Relaxed structures from a DFT study of C on Si's site near the interface of SiO2 on the polar faces of 4H-SiC

They can include metastable forms and reference structures, such as a clean host or a free molecule. Learned potentials proposed many of the starting structures, and made any amorphous part.

A periodic cell (C92H8O63Si119), relaxed in r2SCAN:
282
Lattice="11.0972 0 0 -0.4268 11.089 0 -0.8096 0.6209 25.9901" pbc="T T T"
C 4.058 4.634 0.511
C 3.166 7.627 0.639
C 7.961 1.037 0.745
C 4.932 1.632 0.65
C 0.968 5.301 0.743
C 6.159 6.862 0.712
C 8.274 9.025 0.702
C 10.85 0.11 0.764
C 1.883 2.376 0.774
C 10.012 3.044 0.797
C 7.032 3.887 0.78
C 9.182 6.065 0.825
C 0.183 8.285 0.803
C 5.308 9.815 0.795
C 2.316 10.559 0.767
Si 3.624 2.894 1.239
Si 2.751 5.853 1.178
Si 6.596 2.172 1.35
Si 5.738 5.128 1.299
Si 4.876 8.085 1.34
Si 7.04 10.318 1.286
Si 1.455 0.653 1.394
Si 0.603 3.576 1.393
Si 8.736 4.313 1.395
Si 7.857 7.322 1.365
Si 1.889 8.82 1.355
Si 9.982 9.496 1.366
Si 4.035 11.041 1.367
Si 9.632 1.355 1.508
Si -0.231 6.589 1.451
C 2.748 5.842 3.131
C 6.596 2.146 3.236
C 3.618 2.893 3.168
C 5.73 5.11 3.2
C 4.873 8.072 3.224
C 9.999 9.519 3.236
C 7.047 10.307 3.212
C 4.038 11.033 3.245
C 1.461 0.656 3.281
C 9.602 1.371 3.348
C 0.615 3.611 3.27
C 8.735 4.35 3.267
C -0.231 6.583 3.309
C 7.883 7.324 3.254
C 1.89 8.81 3.25
Si 5.311 3.382 3.843
Si 2.339 4.124 3.824
Si 4.447 6.339 3.826
Si 6.587 8.569 3.846
Si 6.179 0.423 3.863
Si 3.181 1.169 3.86
Si 0.209 1.896 3.929
Si 8.3 2.621 3.892
Si 10.44 4.851 3.896
Si 7.444 5.595 3.858
Si 1.494 7.072 3.86
Si 9.588 7.843 3.922
Si 3.596 9.308 3.869
Si 0.577 10.014 3.912
Si 8.756 10.72 3.93
C 5.317 3.375 5.744
C 2.344 4.124 5.735
C 7.467 5.61 5.747
C 4.453 6.341 5.729
C 6.574 8.562 5.741
C 6.202 0.403 5.754
C 3.17 1.146 5.761
C 0.202 1.912 5.799
C 8.311 2.599 5.771
C 10.434 4.885 5.772
C 1.495 7.07 5.752
C 9.628 8.001 5.837
C 3.569 9.309 5.761
C 0.428 9.976 5.84
C 8.868 10.617 5.844
Si 1.441 0.645 6.409
Si 9.606 1.351 6.393
Si 6.594 2.129 6.378
Si 3.606 2.882 6.386
Si 0.636 3.647 6.383
Si 8.735 4.352 6.373
Si 5.739 5.117 6.36
Si 2.763 5.842 6.384
Si -0.222 6.631 6.379
Si 7.886 7.367 6.37
Si 4.864 8.068 6.372
Si 1.853 8.8 6.396
C 10.005 9.534 6.403
Si 7.06 10.252 6.402
Si 4.045 11.017 6.39
C 10.009 9.536 8.074
C 8.731 4.355 8.247
C 5.728 5.112 8.242
C -0.213 6.583 8.246
C 7.859 7.332 8.236
C 1.48 0.673 8.289
C 9.577 1.393 8.256
C 6.582 2.126 8.259
C 3.613 2.884 8.283
C 0.643 3.633 8.258
C 2.759 5.842 8.279
C 4.881 8.065 8.264
C 1.906 8.798 8.277
C 7.013 10.28 8.283
C 4.037 11.021 8.284
Si 10.04 3.106 8.849
Si 6.992 3.858 8.838
Si 9.161 6.114 8.822
Si 0.183 8.316 8.849
Si 7.875 0.917 8.911
Si 4.883 1.652 8.938
Si 1.907 2.404 8.921
Si 4.034 4.609 8.916
Si 1.052 5.351 8.91
Si 6.161 6.834 8.885
Si 3.184 7.566 8.915
Si 8.313 9.051 8.851
Si 5.309 9.783 8.919
Si 2.332 10.524 8.909
Si -0.668 11.249 8.855
C 10.051 3.095 10.709
C 6.983 3.85 10.688
C 9.159 6.117 10.668
C 7.876 0.925 10.819
C 1.905 2.411 10.826
C 4.037 4.611 10.823
C 1.05 5.347 10.818
C 6.164 6.833 10.782
C 3.189 7.57 10.819
C 0.18 8.309 10.755
C 8.31 9.051 10.762
C 5.31 9.784 10.822
C 2.329 10.527 10.796
C -0.671 11.26 10.763
C 4.879 1.652 10.866
Si 8.731 4.354 11.102
Si 1.468 0.673 11.395
Si 9.588 1.42 11.437
Si 5.77 5.095 11.391
Si -0.262 6.57 11.383
Si 7.884 7.305 11.375
Si 1.889 8.803 11.405
Si 10.012 9.545 11.386
Si 7.025 10.279 11.426
Si 6.605 2.165 11.451
Si 3.599 2.902 11.499
Si 0.602 3.625 11.456
Si 2.762 5.846 11.456
Si 4.899 8.062 11.463
Si 4.022 10.999 11.477
C 8.738 4.341 12.826
C 1.471 0.678 13.256
C 5.814 5.082 13.272
C -0.287 6.541 13.289
C 7.9 7.277 13.275
C 1.871 8.797 13.283
C 10.014 9.561 13.257
C 7.022 10.279 13.319
C 9.585 1.452 13.421
C 6.619 2.177 13.384
C 0.563 3.629 13.41
C 2.781 5.86 13.363
C 4.916 8.056 13.406
C 4.017 10.98 13.399
C 3.581 2.922 13.463
Si 7.635 5.443 13.798
Si 9.594 7.819 13.843
Si 8.356 2.881 13.881
Si 10.195 4.798 13.85
Si 4.552 6.3 13.927
Si 1.416 7.076 13.894
Si 0.614 10.047 13.881
Si 8.728 10.779 13.925
Si 6.168 0.427 13.962
Si 3.159 1.147 13.958
Si 0.223 1.875 13.989
Si 5.347 3.413 13.965
Si 2.245 4.196 14.047
Si 6.661 8.529 13.96
Si 3.551 9.216 14.029
C 8.72 4.413 15.15
H 1.252 7.151 15.341
O 9.537 7.951 15.476
O 0.666 10.213 15.529
O 6.06 0.431 15.58
O 2.952 1.025 15.59
O 5.51 3.624 15.598
O 4.788 6.165 15.558
O 6.987 8.567 15.595
O 3.317 8.94 15.647
O 8.733 10.524 15.559
O 0.425 1.659 15.652
O 1.99 4.479 15.665
Si 8.485 9.012 16.13
Si 1.527 0.545 16.22
H 8.701 4.456 16.236
Si 5.184 4.914 16.524
Si 6.216 0.749 17.142
H 10.39 1.747 17.091
Si 2.396 5.131 17.103
O 2.439 6.747 17.097
Si 3.073 8.245 17.11
O 7.439 1.788 17.316
O 3.878 4.567 17.414
O 4.875 1.454 17.74
O 6.275 5.284 17.653
O 8.755 8.962 17.698
O 4.537 8.182 17.782
O 1.219 11.505 17.822
O 6.076 10.408 17.865
O 10.006 1.525 17.951
O 2.084 9.105 18.062
O 1.5 4.581 18.334
Si 8.598 2.154 18.383
O 8.722 3.776 18.514
Si 5.575 9.067 18.633
O 8.951 6.484 18.696
Si 8.39 7.99 18.934
Si 1.475 10.327 18.937
O 6.777 8.065 19.038
Si 4.555 2.215 19.142
Si 5.883 5.039 19.249
O 2.993 2.602 19.286
O 5.492 3.481 19.405
Si 8.702 5.079 19.481
Si 1.881 3.704 19.659
H 4.83 5.931 19.723
O 0.062 10.022 19.65
O 8.152 1.456 19.776
O 4.852 9.55 19.981
O 7.227 5.233 20.132
O 0.525 2.997 20.2
O 2.506 10.671 20.162
O 4.974 1.161 20.286
O 9.045 8.592 20.269
O 9.8 4.87 20.642
Si 4.058 10.765 20.668
Si 10.088 9.696 20.816
O 2.43 4.655 20.884
Si 8.662 1.169 21.278
Si -0.52 3.604 21.296
O 9.247 10.989 21.309
O 9.517 2.478 21.729
O 1.049 6.704 21.761
O -0.237 9.029 22.076
O 7.344 0.934 22.212
Si 1.647 5.252 22.181
O 4.514 10.671 22.222
O 0.405 4.222 22.499
Si 0.192 7.644 22.764
Si 5.617 11.524 23.069
O 9.964 6.8 23.214
O 2.528 5.513 23.516
O 5.216 1.569 23.837
O 8.832 4.464 24.117
O 1.141 7.925 24.053
O 4.107 3.702 24.231
O 9.769 2.037 24.322
O 5.078 5.991 24.322
O 3.934 8.182 24.284
O 6.675 8.245 24.285
O 2.391 10.12 24.347
O 8.704 10.381 24.338
O 6.155 10.65 24.305
O -0.001 11.235 24.339
O 2.616 1.587 24.376
Si 9.588 5.884 24.485
Si 3.675 5.178 24.615
Si 4.072 2.205 24.756
Si 5.321 7.513 24.832
Si 2.439 8.564 24.778
Si 7.312 9.672 24.839
Si 1.497 11.321 24.914
Si 9.632 11.629 24.891
Si 8.8 3.121 25.057
O 7.451 2.132 25.335
O -0.097 5.674 25.301
O 8.545 6.77 25.366
H 0.987 3.001 25.669
H 6.255 4.497 25.675
H -0.636 8.848 25.698
H 4.476 10.449 25.692

A periodic cell (C92H8O63Si119, charge +1, net moment 1 μB), relaxed in r2SCAN:
282
Lattice="11.0972 0 0 -0.4268 11.089 0 -0.8096 0.6209 25.9901" pbc="T T T"
C 4.049 4.642 0.511
C 4.919 1.641 0.647
C 3.155 7.635 0.638
C 7.947 1.053 0.724
C 0.959 5.313 0.739
C 6.153 6.875 0.715
C 8.263 9.038 0.699
C 10.838 0.123 0.76
C 1.871 2.381 0.781
C 10.002 3.066 0.778
C 7.022 3.9 0.776
C 9.174 6.08 0.822
C 0.169 8.3 0.812
C 5.286 9.824 0.774
C 2.3 10.567 0.764
Si 3.614 2.903 1.234
Si 2.744 5.86 1.17
Si 7.015 10.332 1.248
Si 6.583 2.185 1.339
Si 5.729 5.139 1.294
Si 4.865 8.095 1.331
Si 1.88 8.829 1.349
Si 1.44 0.656 1.394
Si 0.591 3.587 1.383
Si 8.726 4.329 1.383
Si -0.239 6.599 1.447
Si 7.852 7.338 1.363
Si 9.965 9.513 1.362
Si 4.019 11.051 1.356
Si 9.62 1.38 1.478
C 2.744 5.847 3.13
C 6.583 2.161 3.23
C 3.607 2.898 3.169
C 5.726 5.122 3.2
C 4.865 8.082 3.221
C 7.011 10.322 3.172
C 4.018 11.041 3.239
C 1.444 0.652 3.297
C 9.589 1.408 3.314
C 0.606 3.618 3.268
C 8.727 4.371 3.26
C -0.234 6.595 3.314
C 7.885 7.343 3.268
C 1.88 8.814 3.254
C 9.974 9.545 3.251
Si 6.155 0.439 3.848
Si 5.301 3.394 3.839
Si 2.333 4.128 3.819
Si 4.443 6.347 3.821
Si 6.58 8.588 3.834
Si 3.167 1.175 3.859
Si 0.192 1.903 3.919
Si 8.286 2.646 3.878
Si 10.433 4.857 3.888
Si 7.439 5.612 3.856
Si 1.496 7.071 3.853
Si 9.598 7.861 3.921
Si 3.59 9.316 3.861
Si 0.561 10.004 3.91
Si 8.699 10.774 3.867
C 6.144 0.429 5.745
C 5.306 3.387 5.743
C 2.339 4.123 5.734
C 7.47 5.639 5.749
C 4.455 6.346 5.729
C 6.581 8.579 5.737
C 8.594 10.875 5.713
C 3.143 1.145 5.764
C 0.186 1.903 5.795
C 8.284 2.654 5.762
C 10.434 4.876 5.77
C 1.505 7.063 5.753
C 3.579 9.312 5.76
C 9.675 8.016 5.87
C 0.419 9.93 5.875
Si 1.43 0.646 6.429
Si 9.572 1.42 6.389
Si 6.578 2.144 6.376
Si 3.601 2.882 6.39
Si 0.641 3.637 6.386
Si 8.726 4.377 6.378
Si 5.74 5.124 6.364
Si 2.776 5.83 6.389
Si -0.181 6.58 6.395
Si 7.886 7.382 6.388
Si 4.875 8.064 6.376
Si 1.909 8.763 6.414
Si 6.985 10.284 6.399
Si 4.02 11.027 6.396
C 10.279 9.278 6.535
C 10.048 9.501 8.045
C 9.581 1.383 8.25
C 8.737 4.351 8.25
C 5.734 5.11 8.244
C 7.865 7.322 8.242
C 1.492 0.669 8.295
C 6.586 2.124 8.257
C 3.618 2.881 8.286
C 0.649 3.624 8.259
C 2.766 5.836 8.283
C -0.202 6.569 8.252
C 4.892 8.061 8.266
C 1.92 8.789 8.284
C 7.022 10.278 8.278
C 4.043 11.017 8.288
Si 6.997 3.853 8.844
Si 9.167 6.101 8.835
Si 8.314 9.033 8.845
Si 7.878 0.916 8.915
Si 4.889 1.649 8.946
Si 1.918 2.402 8.932
Si 10.047 3.1 8.857
Si 4.043 4.602 8.925
Si 1.067 5.332 8.925
Si 6.166 6.826 8.897
Si 3.205 7.554 8.93
Si 0.23 8.271 8.892
Si 5.316 9.778 8.929
Si 2.346 10.521 8.924
Si -0.648 11.25 8.851
C 10.059 3.087 10.712
C 6.99 3.844 10.691
C 9.169 6.11 10.675
C 7.883 0.92 10.818
C 1.913 2.404 10.831
C 4.045 4.604 10.828
C 1.059 5.337 10.825
C 6.173 6.827 10.787
C 3.2 7.562 10.827
C 0.194 8.296 10.771
C 8.323 9.046 10.751
C 5.319 9.778 10.825
C 2.338 10.518 10.802
C -0.663 11.249 10.753
C 4.887 1.646 10.87
Si 8.738 4.345 11.111
Si 1.476 0.665 11.401
Si 9.594 1.413 11.442
Si 5.779 5.088 11.401
Si -0.254 6.553 11.402
Si 7.893 7.298 11.382
Si 1.905 8.797 11.422
Si 10.02 9.539 11.392
Si 7.035 10.275 11.43
Si 6.612 2.16 11.459
Si 3.607 2.896 11.511
Si 0.609 3.615 11.469
Si 2.772 5.837 11.47
Si 4.91 8.056 11.476
Si 4.033 10.993 11.487
C 8.747 4.334 12.832
C 1.478 0.67 13.257
C 5.823 5.076 13.278
C -0.278 6.532 13.299
C 7.909 7.272 13.278
C 1.881 8.79 13.292
C 10.023 9.554 13.256
C 7.031 10.272 13.318
C 9.594 1.444 13.42
C 6.628 2.171 13.388
C 0.571 3.621 13.415
C 2.79 5.853 13.37
C 4.926 8.05 13.412
C 4.026 10.973 13.403
C 3.589 2.915 13.468
Si 7.644 5.435 13.806
Si 8.364 2.873 13.888
Si 10.203 4.789 13.862
Si 4.562 6.294 13.938
Si 1.427 7.068 13.907
Si 9.602 7.813 13.851
Si 0.622 10.041 13.888
Si 8.736 10.772 13.93
Si 6.177 0.42 13.97
Si 3.167 1.14 13.964
Si 0.231 1.867 13.996
Si 5.355 3.407 13.975
Si 6.67 8.523 13.968
Si 3.561 9.21 14.042
Si 2.252 4.189 14.058
C 8.729 4.405 15.157
H 1.26 7.145 15.352
O 9.545 7.949 15.48
O 0.671 10.208 15.532
O 6.066 0.422 15.584
O 2.958 1.017 15.592
O 5.519 3.619 15.603
O 4.801 6.158 15.564
O 6.997 8.563 15.597
O 8.742 10.518 15.56
O 0.433 1.653 15.653
O 1.992 4.473 15.67
O 3.323 8.932 15.653
Si 8.494 9.009 16.139
Si 1.533 0.539 16.229
H 8.71 4.446 16.243
Si 5.191 4.907 16.535
H 10.401 1.752 17.111
Si 2.4 5.123 17.112
O 2.445 6.74 17.096
Si 3.077 8.238 17.121
Si 6.222 0.742 17.15
O 7.448 1.781 17.31
O 3.881 4.557 17.414
O 4.883 1.45 17.745
O 6.281 5.277 17.661
O 8.763 8.96 17.704
O 4.54 8.177 17.789
O 1.228 11.502 17.827
O 6.081 10.4 17.867
O 10.01 1.518 17.963
O 2.081 9.099 18.064
O 1.503 4.573 18.34
Si 8.601 2.152 18.385
O 8.727 3.775 18.508
Si 5.582 9.06 18.64
O 8.958 6.481 18.693
Si 8.397 7.984 18.94
Si 1.477 10.322 18.943
O 6.784 8.058 19.039
Si 4.562 2.209 19.149
O 3.001 2.599 19.293
Si 5.892 5.033 19.26
O 5.502 3.475 19.412
Si 8.71 5.076 19.478
O 0.06 10.026 19.649
Si 1.886 3.697 19.667
H 4.837 5.924 19.732
O 8.144 1.459 19.777
O 4.86 9.544 19.989
O 7.239 5.229 20.138
O 0.533 2.986 20.209
O 2.51 10.66 20.166
O 4.977 1.153 20.292
O 9.051 8.587 20.275
O 9.811 4.867 20.636
Si 4.061 10.756 20.671
Si 10.086 9.701 20.814
O 2.429 4.654 20.889
Si 8.657 1.172 21.276
Si -0.518 3.6 21.296
O 9.238 10.989 21.309
O 9.514 2.478 21.731
O 1.046 6.708 21.761
O -0.232 9.043 22.077
O 7.341 0.939 22.216
Si 1.641 5.254 22.18
O 4.513 10.663 22.227
O 0.4 4.225 22.503
Si 0.189 7.654 22.757
Si 5.612 11.527 23.065
O 9.958 6.818 23.21
O 2.518 5.519 23.519
O 5.202 1.568 23.834
O 8.819 4.487 24.103
O 1.133 7.93 24.055
O 4.112 3.712 24.233
O 9.756 2.05 24.32
O 5.071 6.002 24.326
O 3.928 8.195 24.289
O 6.67 8.253 24.283
O 2.379 10.131 24.346
O 8.701 10.386 24.337
O 6.152 10.664 24.312
O -0.012 11.249 24.333
O 2.602 1.602 24.377
Si 9.581 5.901 24.476
Si 3.669 5.186 24.609
Si 4.063 2.213 24.748
Si 5.315 7.525 24.829
Si 2.429 8.574 24.771
Si 7.307 9.679 24.831
Si 1.485 11.332 24.905
Si 9.622 11.642 24.88
Si 8.785 3.143 25.036
O 7.431 2.162 25.318
O -0.107 5.682 25.3
O 8.546 6.793 25.367
H 0.974 2.994 25.675
H 6.243 4.511 25.671
H -0.655 8.866 25.706
H 4.435 10.452 25.671

A periodic cell (C92H8O63Si119, charge +1, net moment 1 μB), relaxed in r2SCAN:
282
Lattice="11.0972 0 0 -0.4268 11.089 0 -0.8096 0.6209 25.9901" pbc="T T T"
C 4.056 4.634 0.508
C 4.93 1.632 0.647
C 3.166 7.628 0.634
C 7.962 1.038 0.737
C 0.965 5.299 0.733
C 6.16 6.862 0.708
C 8.275 9.026 0.698
C 10.85 0.11 0.76
C 1.881 2.377 0.77
C 10.01 3.043 0.792
C 7.03 3.886 0.775
C 9.184 6.063 0.815
C 0.184 8.286 0.799
C 5.308 9.816 0.79
C 2.316 10.56 0.763
Si 3.623 2.897 1.234
Si 2.751 5.857 1.173
Si 6.591 2.172 1.345
Si 5.735 5.129 1.294
Si 4.875 8.087 1.335
Si 7.038 10.32 1.279
Si 1.454 0.654 1.389
Si 0.599 3.575 1.389
Si 8.734 4.311 1.39
Si -0.231 6.595 1.449
Si 7.854 7.328 1.361
Si 1.89 8.823 1.35
Si 9.98 9.499 1.361
Si 4.033 11.043 1.361
Si 9.631 1.355 1.504
C 2.746 5.842 3.128
C 6.596 2.145 3.232
C 3.618 2.893 3.165
C 5.73 5.109 3.197
C 4.873 8.072 3.22
C 1.89 8.811 3.247
C 10 9.52 3.232
C 7.048 10.307 3.208
C 4.038 11.033 3.242
C 1.461 0.656 3.278
C 9.602 1.371 3.345
C 0.614 3.611 3.267
C 8.734 4.35 3.263
C -0.232 6.583 3.305
C 7.885 7.324 3.251
Si 5.309 3.383 3.84
Si 2.338 4.125 3.821
Si 4.446 6.34 3.823
Si 6.585 8.571 3.842
Si 6.177 0.424 3.861
Si 3.18 1.17 3.857
Si 0.208 1.897 3.926
Si 8.299 2.622 3.889
Si 10.438 4.851 3.893
Si 7.442 5.596 3.855
Si 1.495 7.074 3.858
Si 9.587 7.847 3.921
Si 3.595 9.31 3.866
Si 0.576 10.016 3.91
Si 8.755 10.721 3.928
C 5.318 3.374 5.741
C 2.344 4.123 5.733
C 7.468 5.61 5.745
C 4.453 6.341 5.726
C 1.495 7.071 5.749
C 6.575 8.562 5.738
C 6.202 0.401 5.752
C 3.17 1.145 5.759
C 0.202 1.911 5.798
C 8.311 2.599 5.768
C 10.434 4.884 5.77
C 9.628 8.001 5.835
C 3.571 9.309 5.758
C 0.428 9.976 5.839
C 8.868 10.617 5.841
Si 1.443 0.644 6.409
Si 9.607 1.35 6.391
Si 6.595 2.127 6.377
Si 3.607 2.88 6.385
Si 0.637 3.645 6.382
Si 8.736 4.35 6.372
Si 5.74 5.114 6.359
Si 2.764 5.84 6.383
Si -0.22 6.629 6.378
Si 7.887 7.365 6.369
Si 4.866 8.067 6.371
Si 1.855 8.799 6.396
C 10.01 9.531 6.405
Si 7.062 10.251 6.401
Si 4.047 11.016 6.39
C 10.01 9.536 8.071
C 8.73 4.354 8.246
C 5.728 5.112 8.24
C -0.213 6.583 8.244
C 7.859 7.331 8.234
C 1.48 0.673 8.288
C 9.577 1.392 8.255
C 6.582 2.125 8.258
C 3.613 2.884 8.282
C 0.643 3.634 8.258
C 2.759 5.842 8.277
C 4.881 8.065 8.262
C 1.906 8.798 8.276
C 7.014 10.279 8.282
C 4.038 11.021 8.283
Si 6.993 3.855 8.839
Si 9.162 6.112 8.823
Si 7.876 0.915 8.914
Si 4.885 1.65 8.941
Si 1.91 2.402 8.924
Si 10.042 3.105 8.852
Si 4.035 4.607 8.918
Si 1.055 5.349 8.913
Si 6.162 6.832 8.888
Si 3.187 7.565 8.918
Si 0.186 8.314 8.852
Si 8.315 9.049 8.853
Si 5.311 9.781 8.921
Si 2.334 10.523 8.912
Si -0.665 11.248 8.858
C 10.052 3.093 10.711
C 6.982 3.849 10.687
C 9.159 6.118 10.668
C 7.877 0.924 10.819
C 1.905 2.412 10.826
C 4.037 4.611 10.823
C 1.05 5.347 10.818
C 6.164 6.833 10.781
C 3.189 7.57 10.819
C 0.181 8.309 10.754
C 8.31 9.05 10.761
C 5.311 9.784 10.821
C 2.329 10.527 10.796
C -0.671 11.26 10.763
C 4.879 1.652 10.867
Si 8.727 4.357 11.105
Si 1.467 0.675 11.4
Si 9.586 1.421 11.446
Si 5.769 5.097 11.396
Si -0.263 6.57 11.389
Si 7.882 7.306 11.38
Si 1.887 8.805 11.41
Si 10.011 9.546 11.392
Si 7.024 10.28 11.432
Si 6.603 2.166 11.457
Si 3.598 2.904 11.507
Si 0.601 3.626 11.463
Si 2.761 5.848 11.462
Si 4.898 8.063 11.469
Si 4.021 11 11.483
C 8.742 4.337 12.827
C 1.472 0.677 13.257
C 5.816 5.081 13.273
C -0.286 6.54 13.291
C 7.901 7.275 13.276
C 1.872 8.797 13.285
C 10.015 9.56 13.258
C 7.023 10.277 13.32
C 9.586 1.45 13.423
C 6.62 2.176 13.386
C 0.565 3.628 13.411
C 2.782 5.86 13.365
C 4.918 8.055 13.406
C 4.018 10.979 13.4
C 3.582 2.922 13.464
Si 7.636 5.442 13.803
Si 9.594 7.82 13.85
Si 8.356 2.88 13.888
Si 10.195 4.798 13.857
Si 4.553 6.3 13.934
Si 1.417 7.076 13.901
Si 0.614 10.047 13.887
Si 8.728 10.778 13.932
Si 6.168 0.427 13.969
Si 3.16 1.147 13.964
Si 0.224 1.874 13.996
Si 5.347 3.413 13.973
Si 6.661 8.529 13.967
Si 3.551 9.215 14.037
Si 2.244 4.198 14.055
C 8.72 4.414 15.153
H 1.25 7.152 15.347
O 9.537 7.952 15.479
O 0.666 10.215 15.531
O 6.058 0.431 15.583
O 2.953 1.024 15.592
O 5.513 3.627 15.601
O 4.793 6.164 15.559
O 6.989 8.566 15.596
O 3.316 8.937 15.649
O 8.733 10.522 15.562
O 0.428 1.661 15.653
O 1.985 4.481 15.667
Si 8.486 9.012 16.139
Si 1.527 0.545 16.229
H 8.699 4.456 16.239
Si 5.184 4.915 16.533
Si 6.218 0.747 17.149
H 10.397 1.761 17.108
Si 2.393 5.131 17.109
O 2.437 6.747 17.094
Si 3.073 8.244 17.117
O 7.444 1.785 17.312
O 3.875 4.565 17.411
O 4.878 1.453 17.745
O 6.274 5.285 17.659
O 8.755 8.962 17.704
O 4.538 8.18 17.782
O 1.22 11.506 17.827
O 6.079 10.403 17.863
O 10.006 1.523 17.96
O 2.083 9.107 18.063
O 1.496 4.579 18.337
Si 8.598 2.155 18.386
O 8.722 3.778 18.509
Si 5.576 9.064 18.636
O 8.952 6.484 18.695
Si 8.39 7.988 18.941
Si 1.474 10.327 18.942
O 6.777 8.062 19.041
Si 4.556 2.214 19.146
O 2.994 2.602 19.285
Si 5.885 5.038 19.258
O 5.493 3.481 19.407
Si 8.705 5.079 19.48
O 0.058 10.021 19.648
Si 1.881 3.7 19.662
H 4.831 5.931 19.73
O 8.145 1.459 19.777
O 4.85 9.55 19.981
O 7.231 5.232 20.137
O 0.527 2.992 20.205
O 2.503 10.669 20.167
O 4.972 1.16 20.292
O 9.043 8.591 20.276
O 9.804 4.87 20.639
Si 4.056 10.763 20.669
Si 10.085 9.699 20.815
O 2.43 4.653 20.885
Si 8.66 1.172 21.277
Si -0.52 3.603 21.295
O 9.245 10.992 21.31
O 9.513 2.48 21.732
O 1.05 6.707 21.759
O -0.236 9.036 22.077
O 7.345 0.934 22.216
Si 1.644 5.252 22.177
O 4.512 10.666 22.224
O 0.4 4.226 22.502
Si 0.192 7.649 22.756
Si 5.616 11.521 23.064
O 9.964 6.805 23.209
O 2.523 5.515 23.516
O 5.217 1.565 23.84
O 8.827 4.467 24.116
O 1.138 7.927 24.052
O 4.11 3.703 24.23
O 9.768 2.037 24.32
O 5.08 5.99 24.321
O 3.936 8.182 24.282
O 6.682 8.24 24.285
O 2.395 10.123 24.346
O 8.706 10.378 24.336
O 6.153 10.647 24.305
O -0.001 11.233 24.336
O 2.612 1.591 24.374
Si 9.587 5.885 24.472
Si 3.675 5.178 24.605
Si 4.071 2.205 24.748
Si 5.322 7.513 24.824
Si 2.439 8.565 24.768
Si 7.312 9.671 24.831
Si 1.497 11.322 24.905
Si 9.632 11.628 24.882
Si 8.798 3.121 25.049
O 7.449 2.131 25.334
O -0.101 5.681 25.3
O 8.553 6.774 25.367
H 0.986 3.002 25.664
H 6.252 4.496 25.671
H -0.635 8.848 25.694
H 4.477 10.449 25.687
